Relaxed structures from a DFT study of these cases:
- a regular Si-Si bond with added Cl near the interface of SiO2 on Si(001) (model 2)
- a regular Si-Si bond near the interface of SiO2 on Si(001) (model 2)

They can include metastable forms and reference structures, such as a clean host or a free molecule. Learned potentials proposed many of the starting structures, and made any amorphous part.

A periodic cell (ClH6O84Si167, charge +1), relaxed in r2SCAN:
258
Lattice="12.1738 0 0 0 12.1738 0 0.0833 -0.0539 29.9199" pbc="T T T"
H 12.129 8.182 0.063
Si 9.073 6.953 0.199
Si 7.022 10.751 0.528
Si 4.107 5.24 0.661
O 7.853 7.932 0.655
Si 0.932 0.403 0.81
O 8.61 5.574 0.914
H 3.524 1.229 1.097
Si 10.07 3.009 1.102
O 3.835 6.786 1.055
Si 11.164 7.755 1.09
O 2.036 11.414 1.144
Si 4.907 1.761 1.211
Si 0.032 4.099 1.226
Si 10.902 11.643 1.247
Si 7.308 8.84 1.926
O 2.972 9.088 1.889
Si 6.139 0.05 2.204
Si 8.728 4.59 2.22
Si 1.129 2.325 2.298
Si 4.726 3.752 2.37
Si 3.526 7.637 2.412
Si 9.916 1.143 2.482
Si 12.046 6.066 2.468
Si 10.983 9.655 2.458
Si 2.503 10.555 2.453
Si 6.731 4.262 3.526
Si 5.58 7.987 3.496
Si 7.92 0.652 3.63
Si 9.021 9.181 3.612
Si 4.346 11.486 3.608
Si 2.95 2.991 3.68
Si 1.786 6.663 3.707
Si 10.262 5.449 3.818
Si 0.624 10.212 3.825
Si 11.642 1.799 3.875
Si 6.114 6.109 4.888
Si 3.667 1.146 4.975
Si 7.296 2.466 4.987
Si 9.622 7.34 5.037
Si 4.927 9.698 5.007
Si 8.479 10.983 5.011
Si 2.376 4.82 5.05
Si 0.04 12.092 5.129
Si 10.957 3.641 5.154
Si 1.206 8.416 5.163
Si 5.476 1.81 6.348
Si 4.276 5.458 6.305
Si 1.885 0.543 6.42
Si 9.099 3.014 6.425
Si 7.841 6.682 6.395
Si 11.485 7.869 6.426
Si 3.089 9.073 6.393
Si 6.693 10.34 6.397
Si 10.323 11.525 6.398
Si 0.602 4.249 6.484
Si 6.086 -0.011 7.737
Si 4.859 3.635 7.715
Si 3.658 7.249 7.738
Si 9.729 1.174 7.765
Si 1.232 2.376 7.772
Si 8.483 4.853 7.761
Si 12.123 6.069 7.812
Si 7.258 8.504 7.757
Si 10.919 9.71 7.77
Si 2.47 10.89 7.769
Si 7.915 0.553 9.113
Si 11.572 1.755 9.13
Si 3.045 3.01 9.121
Si 6.668 4.223 9.117
Si 1.811 6.691 9.117
Si 5.442 7.892 9.123
Si 9.09 9.085 9.106
Si 0.601 10.309 9.104
Si 4.282 11.538 9.113
Si 10.305 5.431 9.152
Si 3.644 1.159 10.482
Si 7.273 2.365 10.458
Si 10.935 3.581 10.479
Si 2.412 4.851 10.457
Si 6.065 6.071 10.463
Si 9.714 7.291 10.477
Si 1.198 8.514 10.499
Si 4.849 9.722 10.493
Si 8.511 10.895 10.481
Si 12.182 12.1 10.514
Si 5.468 1.739 11.838
Si 9.104 2.924 11.814
Si 0.587 4.231 11.821
Si 4.242 5.454 11.811
Si 7.891 6.696 11.818
Si 6.68 10.337 11.844
Si 1.846 0.524 11.884
Si 11.524 7.901 11.855
Si 3.008 9.168 11.859
Si 10.346 11.442 11.858
Si 1.24 2.401 13.145
Si 4.864 3.596 13.128
Si 8.457 4.809 13.078
Si 3.63 7.315 13.121
Si 9.669 1.064 13.177
Si 12.108 6.065 13.171
Si 7.313 8.532 13.212
Si 10.983 9.671 13.339
Si 6.013 12.093 13.264
Si 2.412 10.903 13.378
Si 11.569 1.672 14.381
Si 1.795 6.723 14.437
Si 3.086 2.985 14.504
Si 6.683 4.211 14.475
Si 10.271 5.323 14.476
Si 5.449 7.93 14.483
Si 7.843 0.489 14.6
Si 9.102 9.221 14.708
Si 0.587 10.294 14.827
Si 4.26 11.477 14.765
Si 9.068 7.031 15.535
Si 10.899 3.426 15.707
Si 2.536 4.928 15.682
Si 6.144 6.105 15.747
Si 7.372 2.432 15.828
Si 12.128 0.104 16.021
Si 3.666 1.248 15.995
Si 1.365 8.372 16.086
Si 4.934 9.566 16.114
Si 8.463 10.992 16.204
O 7.699 6.605 16.302
Si 0.543 4.342 16.788
O 11.784 5.721 17.006
Si 4.167 5.997 17.078
Si 5.58 1.971 17.212
Si 9.303 2.549 17.192
Si 10.092 0.262 17.26
Si 1.768 0.877 17.34
Si 3.381 8.28 17.375
Si 0.102 7.126 17.627
Si 6.764 9.931 17.57
O 5.326 3.289 18.135
O 6.188 0.837 18.199
H 2.125 11.924 18.238
O 10.964 7.788 18.27
Si 1.406 2.976 18.471
O 9.129 3.325 18.647
Si 4.245 4.347 18.717
O 2.865 3.528 18.967
O 3.167 8.679 18.966
O 10.066 10.106 19.006
Si 6.064 11.622 19.01
Cl 1.327 6.277 19.093
Si 7.19 8.376 19.419
Si 10.539 11.61 19.388
O 6.252 7.031 19.469
Si 10.231 8.583 19.474
O 8.758 7.942 19.625
O 4.555 11.547 19.593
O 0.435 2.927 19.76
O 12.102 11.696 19.847
O 4.784 4.912 20.131
Si 8.907 3.15 20.253
O 7.103 11.624 20.256
O 7.936 1.891 20.51
Si 3.09 8.454 20.588
H 6.782 9.166 20.6
Si 5.374 6.321 20.664
O 9.671 12.096 20.667
O 2.352 0.037 20.801
O 11.162 8.631 20.771
Si 8.158 0.382 21.046
O 10.316 2.841 20.972
O 8.233 4.439 20.965
O 4.131 7.293 21.038
Si 3.747 11.399 20.986
O 1.599 8.181 21.146
Si 11.905 2.753 21.199
Si 0.781 12.11 21.179
O 3.525 9.835 21.283
Si 0.111 7.978 21.738
O 0.204 1.321 21.774
O 11.858 6.425 21.783
O 6.323 5.952 21.925
O 4.622 11.961 22.21
O 0.144 3.884 22.254
Si 7.35 4.747 22.307
O 0.669 10.971 22.292
H 7.97 0.267 22.492
O 6.587 3.383 22.759
Si 12.06 5.318 22.933
O 12.158 8.673 23.197
O 8.261 5.205 23.567
Si 12.2 10.251 23.574
O 1.193 5.785 23.735
Si 4.605 0.088 23.797
O 10.711 10.847 23.784
O 4.932 1.656 23.92
O 10.823 5.34 23.954
Si 6.144 2.677 24.155
O 3.14 11.904 24.384
Si 9.457 4.811 24.597
O 5.718 11.433 24.606
O 9.6 3.2 24.739
O 7.375 1.87 24.843
O 8.217 10.703 24.779
O 6.345 8.924 24.946
O 0.963 10.501 24.873
O 3.268 5.176 25.031
O 5.589 6.423 24.954
Si 9.739 11.141 25.044
O 5.607 3.83 25.135
Si 1.686 5.388 25.206
O 9.703 0.575 25.288
Si 6.736 10.438 25.345
Si 8.873 1.954 25.467
Si 4.779 5.145 25.522
Si 2.393 10.983 25.478
O 0.989 3.969 25.608
Si 6.067 7.653 25.885
O 3.317 9.713 25.869
O 9.228 5.492 26.051
O 1.32 6.608 26.213
O 10.333 10.18 26.201
O 2.914 2.447 26.611
O 7.406 7.275 26.705
O 0.453 1.554 26.817
Si 1.376 2.909 26.781
O 2.162 11.764 26.87
O 8.789 2.284 27.043
O 4.896 7.964 26.955
O 6.669 10.575 26.975
O 4.756 5.219 27.139
H 3.627 2.702 27.208
Si 8.303 6.053 27.258
Si 3.739 9.028 27.286
O 12.033 8.498 27.49
Si 1.115 7.435 27.594
Si 11.141 9.871 27.558
Si 0.913 0.23 27.666
O 7.33 4.849 27.763
O 12.02 11.205 27.847
O 2.442 8.313 27.931
O 5.455 2.954 28.08
O 1.105 3.705 28.147
Si 5.798 4.546 28.162
O 5.518 0.331 28.259
O 4.402 10.108 28.311
Si 5.827 10.902 28.349
O 9.274 0.162 28.483
Si 8.886 1.737 28.544
O 9.177 6.612 28.509
O 0.943 6.292 28.749
O 10.005 9.791 28.739
Si 5.877 1.707 29.04
O 1.281 0.739 29.164
O 7.47 1.845 29.311
Si 1.318 4.791 29.3
O 9.904 2.639 29.414
O 5.512 5.138 29.631
Si 9.39 11.096 29.563
O 2.897 4.697 29.73

A periodic cell (ClH6O84Si167, net moment 1 μB), relaxed in r2SCAN:
258
Lattice="12.1738 0 0 0 12.1738 0 0.0833 -0.0539 29.9199" pbc="T T T"
H 12.099 8.17 0.052
Si 9.053 6.948 0.216
Si 7.035 10.752 0.542
Si 4.089 5.234 0.658
O 7.833 7.937 0.651
Si 0.92 0.419 0.832
O 8.575 5.575 0.928
O 3.82 6.782 1.042
H 3.512 1.229 1.088
Si 10.053 3.013 1.094
Si 11.145 7.752 1.094
O 2.027 11.422 1.13
Si 4.897 1.755 1.206
Si 0.015 4.097 1.218
Si 10.9 11.649 1.263
Si 7.299 8.839 1.935
O 2.961 9.091 1.866
Si 6.13 0.051 2.206
Si 8.714 4.587 2.23
Si 1.116 2.337 2.308
Si 4.719 3.75 2.363
Si 3.514 7.64 2.399
Si 2.493 10.556 2.439
Si 9.899 1.152 2.478
Si 12.035 6.063 2.463
Si 10.971 9.654 2.46
Si 6.719 4.264 3.529
Si 5.564 7.989 3.488
Si 7.907 0.658 3.629
Si 9.009 9.18 3.614
Si 4.332 11.487 3.6
Si 2.943 2.998 3.679
Si 1.776 6.668 3.7
Si 10.25 5.453 3.817
Si 0.617 10.215 3.816
Si 11.622 1.81 3.875
Si 6.103 6.117 4.885
Si 3.657 1.151 4.964
Si 7.283 2.47 4.984
Si 2.37 4.829 5.047
Si 9.613 7.342 5.037
Si 4.91 9.699 4.997
Si 8.463 10.986 5.005
Si 0.025 12.097 5.117
Si 10.941 3.65 5.157
Si 1.192 8.42 5.158
Si 5.463 1.814 6.342
Si 4.268 5.467 6.303
Si 1.871 0.551 6.402
Si 9.082 3.023 6.424
Si 7.829 6.694 6.397
Si 11.472 7.877 6.424
Si 3.075 9.079 6.385
Si 6.673 10.344 6.387
Si 10.309 11.53 6.387
Si 0.592 4.258 6.479
Si 6.064 -0.009 7.725
Si 4.854 3.64 7.712
Si 3.65 7.26 7.733
Si 9.714 1.177 7.751
Si 1.223 2.38 7.758
Si 8.469 4.863 7.761
Si 12.113 6.078 7.806
Si 7.25 8.523 7.761
Si 10.902 9.72 7.764
Si 2.45 10.902 7.752
Si 7.895 0.55 9.09
Si 11.56 1.758 9.11
Si 3.038 3.011 9.106
Si 6.658 4.23 9.122
Si 10.291 5.447 9.145
Si 1.802 6.706 9.106
Si 5.432 7.905 9.12
Si 9.081 9.114 9.117
Si 0.582 10.329 9.087
Si 4.256 11.544 9.1
Si 7.26 2.349 10.432
Si 2.408 4.859 10.43
Si 3.625 1.162 10.475
Si 10.919 3.58 10.45
Si 6.06 6.086 10.462
Si 9.693 7.306 10.473
Si 1.179 8.536 10.475
Si 4.837 9.741 10.48
Si 8.507 10.935 10.496
Si 12.165 12.114 10.507
Si 5.459 1.726 11.82
Si 9.091 2.908 11.779
Si 0.579 4.232 11.774
Si 4.228 5.463 11.795
Si 7.882 6.712 11.835
Si 11.508 7.938 11.832
Si 2.984 9.189 11.833
Si 6.669 10.344 11.833
Si 1.821 0.537 11.882
Si 10.344 11.499 11.888
Si 8.448 4.772 13.026
Si 1.223 2.426 13.132
Si 4.861 3.588 13.095
Si 12.082 6.065 13.09
Si 3.588 7.333 13.089
Si 9.717 1.138 13.241
Si 7.312 8.565 13.221
Si 10.948 9.7 13.323
Si 6.023 12.099 13.262
Si 2.409 10.915 13.369
Si 6.67 4.201 14.437
Si 10.233 5.367 14.375
Si 1.745 6.694 14.384
Si 5.401 7.959 14.435
Si 11.6 1.846 14.503
Si 3.088 2.97 14.465
Si 7.86 0.511 14.6
Si 9.095 9.218 14.721
Si 0.548 10.344 14.789
Si 4.27 11.465 14.763
Si 9.038 7.024 15.52
Si 2.554 4.917 15.627
Si 6.096 6.116 15.647
Si 7.401 2.456 15.817
Si 10.996 3.685 15.855
Si 12.147 0.162 16.045
Si 3.691 1.25 15.973
Si 1.223 8.352 15.986
Si 4.898 9.538 16.13
O 7.593 6.637 16.212
Si 8.486 11.024 16.206
Si 0.763 4.406 17.009
Si 4.155 5.971 17.018
Si 5.606 1.978 17.189
Si 9.34 2.643 17.179
Si 10.102 0.34 17.274
Si 3.264 8.198 17.308
Si 1.846 0.802 17.372
Cl 9.991 6.422 17.463
Si 12.055 7.225 17.574
Si 6.793 9.931 17.58
O 0.565 5.811 17.927
O 5.377 3.314 18.096
O 6.119 0.837 18.223
H 2.217 11.795 18.195
Si 1.56 2.869 18.536
O 9.091 3.379 18.651
Si 4.309 4.367 18.704
O 11.667 8.037 18.895
O 2.978 8.489 18.907
O 10.247 10.188 19.04
Si 6.06 11.613 19.017
O 2.969 3.52 19.075
Si 10.598 11.728 19.408
O 6.444 7.11 19.531
Si 7.399 8.445 19.456
O 4.561 11.459 19.624
O 8.994 8.044 19.665
Si 10.454 8.753 19.713
O 0.536 2.878 19.794
O 12.148 11.848 19.907
O 4.928 4.979 20.066
Si 8.928 3.18 20.254
O 7.1 11.672 20.263
O 7.946 1.935 20.536
Si 3.01 8.353 20.527
Si 5.48 6.384 20.641
H 7.031 9.236 20.65
O 9.677 -0.037 20.683
O 2.401 0.117 20.864
O 10.361 2.833 20.909
O 8.301 4.476 21.002
O 4.201 7.334 20.969
Si 3.711 11.331 20.988
Si 8.163 0.418 21.05
O 1.55 7.918 21.072
Si 11.941 2.782 21.202
O 11.123 8.902 21.165
O 3.291 9.792 21.179
Si 0.827 0.023 21.253
O 0.246 1.395 21.882
O 6.365 5.989 21.945
O 11.698 6.521 21.876
Si 0.132 8.017 21.855
O 0.116 3.973 22.209
Si 7.387 4.781 22.322
O 0.725 11.04 22.349
O 4.621 11.726 22.254
H 7.97 0.292 22.496
O 6.622 3.412 22.748
Si 12.016 5.365 22.951
O 0.271 8.702 23.321
O 8.281 5.221 23.601
Si 0.114 10.291 23.632
O 1.176 5.824 23.715
Si 4.647 0.029 23.794
O 4.998 1.596 23.763
O 10.755 10.785 23.801
O 10.841 5.32 24.038
Si 6.15 2.656 24.104
O 3.193 11.952 24.454
Si 9.458 4.792 24.636
O 9.594 3.178 24.736
O 5.759 11.422 24.65
O 7.369 1.861 24.828
O 8.245 10.642 24.777
O 5.619 6.369 24.948
O 6.348 8.892 24.948
O 3.26 5.212 24.991
O 0.981 10.633 24.957
Si 9.761 11.109 25.039
O 5.536 3.765 25.09
Si 1.679 5.41 25.182
O 9.695 0.548 25.252
Si 6.766 10.397 25.361
Si 8.867 1.925 25.452
Si 4.763 5.108 25.496
Si 2.436 11.045 25.549
O 0.988 3.982 25.575
Si 6.066 7.612 25.877
O 3.325 9.741 25.903
O 9.223 5.452 26.094
O 1.318 6.614 26.208
O 10.346 10.184 26.226
O 2.934 2.528 26.547
O 7.397 7.248 26.716
O 0.478 1.559 26.804
Si 1.383 2.929 26.752
O 4.872 7.922 26.921
O 8.783 2.249 27.028
O 6.707 10.53 26.991
O 2.229 11.815 26.953
O 4.739 5.174 27.112
H 3.619 2.631 27.217
Si 8.285 6.026 27.284
Si 3.751 9.009 27.295
O 12.047 8.506 27.493
Si 1.119 7.432 27.596
Si 11.164 9.881 27.576
Si 0.929 0.255 27.691
O 7.307 4.819 27.766
O 12.054 11.211 27.849
O 2.451 8.3 27.938
O 5.436 2.921 28.074
O 1.102 3.714 28.12
O 5.529 0.298 28.248
Si 5.771 4.514 28.152
O 4.445 10.058 28.329
Si 5.86 10.871 28.364
O 9.285 0.155 28.487
Si 8.882 1.725 28.539
O 9.156 6.593 28.527
O 0.936 6.288 28.744
O 10.031 9.797 28.757
Si 5.87 1.677 29.037
O 1.25 0.788 29.188
O 7.463 1.83 29.299
Si 1.303 4.784 29.294
O 9.887 2.648 29.4
O 5.483 5.126 29.611
Si 9.401 11.098 29.579
O 2.879 4.686 29.727

A periodic cell (ClH6O84Si167, charge -1), relaxed in r2SCAN:
258
Lattice="12.1738 0 0 0 12.1738 0 0.0833 -0.0539 29.9199" pbc="T T T"
H 12.107 8.182 0.052
Si 9.059 6.949 0.189
Si 7.023 10.753 0.534
O 7.839 7.93 0.642
Si 4.098 5.239 0.654
Si 0.92 0.414 0.824
O 8.595 5.57 0.9
O 3.825 6.786 1.042
H 3.518 1.231 1.074
Si 10.056 3.012 1.096
Si 11.148 7.755 1.085
O 2.024 11.418 1.135
Si 4.901 1.76 1.204
Si 0.02 4.099 1.225
Si 10.894 11.648 1.254
Si 7.3 8.834 1.925
O 2.961 9.09 1.871
Si 6.127 0.051 2.205
Si 8.716 4.593 2.216
Si 1.117 2.331 2.307
Si 4.718 3.752 2.362
Si 3.515 7.639 2.403
Si 2.491 10.555 2.446
Si 9.898 1.149 2.478
Si 12.034 6.068 2.464
Si 10.969 9.654 2.456
Si 6.721 4.264 3.524
Si 5.565 7.986 3.491
Si 7.906 0.655 3.634
Si 9.009 9.18 3.612
Si 4.331 11.485 3.607
Si 2.942 2.995 3.68
Si 1.776 6.667 3.701
Si 10.248 5.454 3.814
Si 0.614 10.214 3.821
Si 11.622 1.806 3.875
Si 6.101 6.11 4.889
Si 3.654 1.148 4.975
Si 7.282 2.469 4.989
Si 2.365 4.825 5.048
Si 9.609 7.34 5.04
Si 4.913 9.697 5.005
Si 8.464 10.982 5.013
Si 0.021 12.095 5.123
Si 10.941 3.647 5.156
Si 1.194 8.418 5.161
Si 4.262 5.458 6.308
Si 1.864 0.547 6.413
Si 5.461 1.811 6.352
Si 9.084 3.02 6.429
Si 7.827 6.683 6.398
Si 11.474 7.87 6.427
Si 3.076 9.073 6.395
Si 6.677 10.339 6.399
Si 10.309 11.526 6.399
Si 0.59 4.254 6.483
Si 6.07 -0.011 7.738
Si 4.844 3.634 7.723
Si 3.645 7.249 7.743
Si 9.715 1.177 7.764
Si 1.218 2.379 7.772
Si 8.467 4.856 7.769
Si 12.11 6.07 7.815
Si 7.244 8.505 7.763
Si 10.904 9.709 7.773
Si 2.446 10.897 7.762
Si 7.899 0.556 9.111
Si 11.56 1.758 9.13
Si 3.026 3.011 9.13
Si 6.649 4.229 9.127
Si 1.798 6.691 9.123
Si 5.428 7.89 9.13
Si 9.078 9.084 9.112
Si 0.587 10.304 9.108
Si 4.253 11.543 9.105
Si 10.292 5.435 9.157
Si 3.628 1.157 10.492
Si 7.267 2.368 10.46
Si 10.921 3.58 10.482
Si 2.39 4.851 10.471
Si 6.056 6.075 10.484
Si 9.696 7.288 10.489
Si 1.175 8.507 10.509
Si 4.82 9.732 10.479
Si 8.495 10.901 10.478
Si 12.162 12.097 10.512
Si 5.456 1.753 11.842
Si 9.087 2.945 11.821
Si 0.562 4.245 11.837
Si 4.22 5.462 11.826
Si 7.878 6.699 11.844
Si 6.651 10.33 11.815
Si 1.825 0.512 11.891
Si 11.509 7.893 11.871
Si 2.993 9.158 11.863
Si 10.337 11.426 11.863
Si 1.225 2.4 13.137
Si 4.87 3.612 13.143
Si 8.507 4.825 13.111
Si 9.668 1.067 13.157
Si 12.032 6.048 13.21
Si 3.605 7.317 13.154
Si 7.319 8.576 13.188
Si 6.01 12.09 13.237
Si 10.916 9.647 13.352
Si 2.385 10.88 13.393
Si 11.553 1.698 14.382
Si 1.736 6.714 14.443
Si 3.074 2.99 14.494
Si 6.704 4.238 14.472
Si 5.472 7.926 14.456
Si 7.85 0.466 14.574
Si 10.173 5.502 14.586
Si 9.082 9.032 14.707
Si 4.261 11.473 14.743
Si 0.539 10.248 14.83
Si 10.892 3.506 15.651
Si 2.515 4.929 15.68
Si 7.394 2.42 15.784
Si 6.22 6.143 15.759
Si 12.127 0.091 15.988
Si 3.681 1.248 15.977
Si 1.268 8.311 16.147
Si 4.924 9.554 16.082
Si 8.503 10.923 16.105
Si 9.263 7.119 16.176
O 7.643 6.619 16.458
Si 0.565 4.261 16.813
Si 4.188 6 17.014
Si 9.336 2.544 17.136
Si 10.083 0.237 17.205
Si 5.614 1.982 17.181
Si 1.794 0.798 17.316
O 11.797 5.562 17.265
Si 3.354 8.27 17.331
Si 6.777 9.945 17.52
Si 0.096 7.004 17.794
O 5.422 3.337 18.069
O 6.158 0.864 18.226
H 2.166 11.806 18.161
Si 1.494 2.889 18.443
O 9.119 3.291 18.612
Si 4.287 4.347 18.644
O 2.976 3.415 18.9
O 11.25 7.554 18.889
O 3.178 8.712 18.924
O 10.362 10.021 18.89
Si 6.065 11.616 18.976
Cl 1.609 6.162 19.068
Si 10.622 11.571 19.303
Si 7.189 8.428 19.389
O 6.278 7.058 19.464
Si 10.293 8.599 19.634
O 4.566 11.514 19.596
O 8.767 8.082 19.691
O 0.554 2.906 19.767
O 12.156 11.775 19.84
O 4.791 4.925 20.075
Si 8.94 3.125 20.212
O 7.097 11.616 20.234
O 8.014 1.847 20.532
Si 3.046 8.451 20.527
Si 5.363 6.338 20.614
H 6.711 9.201 20.559
O 9.689 11.964 20.58
O 2.389 0.07 20.835
O 10.373 2.85 20.903
O 8.251 4.407 20.942
Si 8.212 0.313 20.998
O 4.098 7.293 20.998
O 1.513 8.239 21.034
Si 3.754 11.372 20.979
O 11.001 8.824 21.075
Si 0.81 -0.014 21.186
Si 11.956 2.78 21.163
O 3.475 9.817 21.272
O 0.236 1.366 21.806
O 11.835 6.512 21.794
Si 0.085 8.071 21.774
O 6.31 5.941 21.884
O 0.143 3.947 22.206
O 4.642 11.89 22.224
Si 7.344 4.742 22.253
O 0.683 11.026 22.311
H 8.06 0.176 22.449
O 6.582 3.381 22.725
Si 12.046 5.368 22.898
O 0.141 8.705 23.276
O 8.246 5.196 23.533
Si 0.065 10.293 23.592
O 1.174 5.808 23.729
Si 4.624 0.078 23.79
O 10.724 10.832 23.788
O 4.946 1.648 23.882
O 10.811 5.357 23.932
Si 6.146 2.68 24.117
O 3.164 11.933 24.411
Si 9.444 4.819 24.562
O 5.731 11.447 24.636
O 9.603 3.209 24.725
O 7.376 1.886 24.826
O 8.226 10.689 24.79
O 5.575 6.424 24.939
O 6.336 8.927 24.946
O 0.956 10.603 24.916
O 3.253 5.18 25.012
Si 9.747 11.142 25.036
O 5.593 3.828 25.1
Si 1.671 5.397 25.189
O 9.699 0.578 25.266
Si 8.874 1.961 25.445
Si 6.743 10.435 25.354
Si 4.766 5.14 25.496
Si 2.405 11.029 25.506
O 0.974 3.977 25.596
Si 6.05 7.651 25.874
O 3.303 9.735 25.884
O 9.204 5.497 26.022
O 1.32 6.609 26.213
O 10.337 10.199 26.211
O 2.913 2.487 26.592
O 7.384 7.27 26.702
O 0.457 1.56 26.814
Si 1.368 2.924 26.771
O 4.874 7.96 26.939
O 2.198 11.801 26.91
O 8.794 2.282 27.026
O 6.679 10.559 26.986
O 4.747 5.208 27.114
H 3.617 2.698 27.214
Si 8.289 6.046 27.241
Si 3.732 9.033 27.288
O 12.032 8.504 27.485
Si 1.111 7.437 27.593
Si 11.149 9.883 27.561
Si 0.921 0.246 27.679
O 7.318 4.839 27.744
O 2.437 8.315 27.935
O 12.042 11.207 27.85
O 5.441 2.947 28.069
O 1.091 3.714 28.137
Si 5.784 4.539 28.144
O 5.519 0.324 28.251
O 4.41 10.098 28.318
Si 5.835 10.895 28.358
O 9.276 0.167 28.478
Si 8.885 1.741 28.53
O 9.161 6.604 28.495
O 0.935 6.295 28.747
O 10.013 9.801 28.741
Si 5.87 1.703 29.033
O 1.263 0.767 29.177
O 7.464 1.851 29.288
Si 1.306 4.792 29.301
O 9.894 2.65 29.402
O 5.496 5.139 29.609
Si 9.39 11.104 29.566
O 2.887 4.696 29.718
